Relaxed structures from a DFT study of S on O's site in ZrO2 (P21/c)

They can include metastable forms and reference structures, such as a clean host or a free molecule. Learned potentials proposed many of the starting structures, and made any amorphous part.

A periodic cell (O95SZr48), relaxed in HSE06:
144
Lattice="-4.2917 -10.4497 -5.2508 4.2917 -10.4497 5.2508 -11.1685 5.2249 5.2802" pbc="T T T"
Zr -3.363 -10.221 -3.726
O -4.951 -9.136 -2.763
O -4.496 -11.816 -2.493
O -4.541 -6.622 -2.521
O -2.628 -14.787 -1.824
O -7.775 -9.574 -1.845
O -2.631 -9.584 -1.813
O -2.829 -4.581 -1.741
Zr -6.053 -10.677 -1.538
Zr -6.109 -5.512 -1.527
Zr -3.82 -13.292 -1.09
Zr -8.983 -8.078 -1.091
Zr -3.822 -8.077 -1.095
O -2.092 -17.399 -0.81
O -7.245 -12.171 -0.813
O -2.098 -12.178 -0.796
O -7.271 -6.981 -0.779
O -2.072 -7.023 -0.812
O -12.417 -6.938 -0.78
O -0.178 -19.556 -0.137
O -5.388 -14.419 -0.117
O -0.234 -14.398 -0.115
O -10.542 -9.173 -0.105
O -5.391 -9.2 -0.121
O -0.219 -9.2 -0.114
O -10.542 -3.955 -0.1
O -5.497 -4.038 -0.075
O -0.19 -4.034 -0.069
O -4.927 -11.726 0.13
O -10.081 -6.494 0.143
O -4.927 -6.53 0.125
O -3.069 -13.956 0.808
O -8.209 -8.737 0.813
O -3.065 -8.733 0.812
O -13.338 -3.478 0.835
O -8.241 -3.485 0.84
O -3.12 -3.477 0.798
Zr -1.34 -18.07 1.091
Zr -6.491 -12.831 1.108
Zr -1.352 -12.837 1.086
Zr -11.653 -7.616 1.119
Zr -6.497 -7.621 1.121
Zr -1.335 -7.638 1.108
Zr -11.617 -2.383 1.141
Zr -6.529 -2.392 1.14
Zr -1.333 -2.447 1.135
Zr -4.266 -15.457 1.534
Zr 0.902 -15.474 1.543
Zr -4.255 -10.232 1.533
Zr 0.948 -10.219 1.5
Zr -4.254 -5.02 1.541
Zr 0.916 -5.021 1.525
Zr -4.243 0.2 1.518
Zr -9.398 -10.225 1.556
Zr -9.405 -5.014 1.556
O -2.567 -16.593 1.828
O -2.55 -11.336 1.824
O -7.683 -6.11 1.842
O -2.524 -6.115 1.818
O -7.693 -0.873 1.843
O -2.517 -0.906 1.765
O -7.681 -11.337 1.85
O -12.82 -6.102 1.858
O -0.751 -14.365 2.503
O -5.819 -14.321 2.513
O -10.961 -9.093 2.532
O -5.821 -9.103 2.523
O -0.642 -9.116 2.516
O -10.964 -3.877 2.537
O -5.818 -3.877 2.528
O -0.67 -3.897 2.515
O -5.81 1.337 2.509
O -0.25 -11.828 2.733
O -5.361 -1.338 2.748
O -5.362 -17.03 2.766
O -10.496 -11.758 2.775
O -5.355 -11.789 2.766
O -10.503 -6.568 2.78
O -5.359 -6.569 2.758
O -0.199 -6.576 2.752
O -10.525 -1.334 2.783
O -8.627 -14.765 3.437
O -3.517 -14.816 3.445
O -3.497 -9.567 3.439
O 1.706 -9.566 3.416
O -3.488 -4.348 3.429
O -8.645 -9.574 3.469
O -8.652 -4.354 3.475
O -8.64 0.921 3.451
Zr -6.928 -15.896 3.748
Zr -1.787 -10.673 3.719
Zr -1.772 -5.46 3.731
Zr -6.932 -0.197 3.731
Zr -12.068 -10.654 3.757
Zr -6.901 -10.646 3.751
Zr -6.932 -5.452 3.76
Zr -12.069 -5.45 3.759
Zr -12.124 -0.233 3.772
S 2.467 -12.558 3.895
Zr 0.228 -13.394 4.129
Zr -4.676 -2.83 4.147
Zr -4.685 -13.288 4.166
Zr -9.761 -13.217 4.176
Zr -9.824 -8.055 4.188
Zr -4.689 -8.051 4.176
Zr 0.481 -8.068 4.152
Zr -9.84 -2.819 4.179
Zr -9.873 2.42 4.185
O -8.108 -1.714 4.449
O -8.078 -12.152 4.488
O -2.955 -12.201 4.457
O -8.085 -7.005 4.452
O -2.957 -6.96 4.455
O -1.082 -9.207 5.135
O -6.236 -3.946 5.135
O -6.25 -9.168 5.166
O -0.645 -11.765 5.363
O -10.934 -11.7 5.401
O -5.771 -11.707 5.4
O -10.929 -6.493 5.404
O -5.77 -6.491 5.376
O -0.632 -6.51 5.377
O -10.953 -1.294 5.404
O -5.781 -1.251 5.379
O -10.932 4.006 5.426
O 1.246 -8.746 6.034
O -3.901 -3.484 6.039
O -9.105 -8.677 6.15
O -3.914 -8.719 6.065
O -9.11 -3.398 6.094
O -9.081 1.748 6.082
Zr -7.349 -2.352 6.34
Zr -7.383 -7.57 6.423
Zr -2.196 -7.623 6.36
Zr -5.124 -10.201 6.809
Zr -5.069 -5.004 6.754
O -8.374 -5.844 6.868
O -8.529 -11.31 7.088
O -3.356 -6.089 7.07
O -8.512 -0.85 7.088
O -6.603 -3.797 7.74
O -6.666 -9.098 7.794
O -6.118 -6.496 7.992
Zr -7.62 -5.213 8.91
